Relaxed structures from a DFT study of these cases:
- solid Pd(C9H5F5NO)2 (C9H5F5NO has SMILES [O-]C(=Cc1ccccn1)C(F)(F)C(F)(F)F); molecular crystal, 2 formula units per primitive cell
- gaseous Pd(C9H5F5NO)2 (C9H5F5NO has SMILES [O-]C(=Cc1ccccn1)C(F)(F)C(F)(F)F); 2 formula units per primitive cell

They can include metastable forms, forms that only their symmetry keeps from distorting, and reference structures, such as a clean host or a free molecule. Many lattices were held, and may come from another functional.

The crystal (Pd(C9H5F5NO)2), relaxed in rev-vdW-DF2 with the lattice free:
{"group": "P2_1/c", "cell": {"a": 11.351, "b": 5.9, "c": 13.931, "beta": 94.66}, "sites": [["C", "4e", 0.0824, 0.6747, 0.3635], ["C", "4e", 0.1593, 0.707, 0.9464], ["C", "4e", 0.2917, 0.0771, 0.6685], ["C", "4e", 0.2924, 0.7349, 0.9397], ["C", "4e", 0.3388, 0.2484, 0.1171], ["C", "4e", 0.3556, 0.5594, 0.9056], ["C", "4e", 0.3618, 0.6131, 0.1916], ["C", "4e", 0.4769, 0.6159, 0.1657], ["C", "4e", 0.4776, 0.5677, 0.8852], ["F", "4e", 0.0341, 0.1995, 0.1244], ["F", "4e", 0.1036, 0.7303, 0.7773], ["F", "4e", 0.1068, 0.0492, 0.8593], ["F", "4e", 0.1264, 0.017, 0.4443], ["F", "4e", 0.1266, 0.7014, 0.5314], ["H", "4e", 0.201, 0.0893, 0.688], ["H", "4e", 0.2858, 0.1013, 0.0939], ["H", "4e", 0.3091, 0.0989, 0.388], ["H", "4e", 0.3268, 0.744, 0.7302], ["H", "4e", 0.4642, 0.2419, 0.8152], ["N", "4e", 0.45, 0.2469, 0.5887], ["O", "4e", 0.3285, 0.5628, 0.4663], ["Pd", "2b", 0.5, 0, 0]]}

A free molecule (18 C, 10 F, 10 H, 2 N, 2 O and 1 Pd atoms), relaxed in rev-vdW-DF2:
43
pbc="F F F"
H 0.967 4.531 3.713
H -1.069 -4.623 -3.612
H 2.685 2.699 3.336
H -2.803 -2.818 -3.182
H -1.153 4.441 2.401
H 1.103 -4.48 -2.392
H -2.517 3.518 0.828
H 2.528 -3.498 -0.903
H 2.139 0.875 1.75
H -2.222 -0.964 -1.643
F -4.384 2.995 -3.26
F -2.503 3.868 -2.534
F -2.521 1.843 -3.393
F 4.579 -2.829 3.127
F 2.634 -3.715 2.612
F 2.745 -1.642 3.335
F -4.29 3.055 -0.57
F -4.222 0.986 -1.378
F 4.305 -3.04 0.475
F 4.268 -0.924 1.151
O -1.607 0.792 -0.865
O 1.58 -0.834 0.867
C 0.783 3.717 3.01
C -0.87 -3.798 -2.926
C 1.731 2.71 2.809
C -1.828 -2.805 -2.696
C -0.392 3.667 2.289
C 0.334 -3.718 -2.257
C -1.855 2.684 0.605
C 1.847 -2.689 -0.645
C 1.44 1.692 1.918
C -1.518 -1.772 -1.83
C -0.644 2.621 1.367
C 0.605 -2.658 -1.358
C -2.218 1.847 -0.41
C 2.217 -1.855 0.37
N 0.282 1.62 1.22
N -0.332 -1.671 -1.183
C -3.217 2.717 -2.63
C 3.368 -2.574 2.576
C -3.486 2.141 -1.209
C 3.533 -2.093 1.105
Pd -0.02 -0.022 0.011

A free molecule (18 C, 10 F, 10 H, 2 N, 2 O and 1 Pd atoms), relaxed in rev-vdW-DF2:
43
pbc="F F F"
H 3.401 4.334 2.292
H -4.064 -4.005 -1.687
H 2.729 2.343 3.716
H -4.361 -1.55 -2.262
H 2.352 4.579 0.041
H -2.205 -4.635 -0.146
H 0.939 3.882 -1.63
H -0.409 -4.128 1.18
H 1.144 0.69 2.764
H -2.742 0.085 -1.338
F 0.468 1.582 -4.246
F -1.467 0.61 -3.858
F -1.351 2.297 -5.254
F 3.608 -3.441 3.179
F 3.223 -1.512 2.204
F 2.959 -3.384 1.08
F -0.588 4.006 -3.339
F -2.467 2.952 -2.798
F 1.238 -2.248 3.966
F 1.054 -4.215 2.951
O -1.126 1.31 -1.121
O 0.446 -0.954 1.748
C 2.686 3.593 1.929
C -3.392 -3.244 -1.287
C 2.322 2.497 2.718
C -3.56 -1.893 -1.608
C 2.114 3.727 0.68
C -2.36 -3.597 -0.44
C 0.564 3.026 -1.073
C -0.477 -3.055 1.015
C 1.428 1.576 2.201
C -2.669 -0.971 -1.089
C 1.18 2.779 0.198
C -1.482 -2.621 0.09
C -0.501 2.35 -1.594
C 0.341 -2.251 1.756
N 0.878 1.687 0.969
N -1.639 -1.31 -0.277
C -0.863 1.799 -4.092
C 2.807 -2.797 2.295
C -1.102 2.799 -2.923
C 1.32 -2.881 2.745
Pd -0.378 0.188 0.344
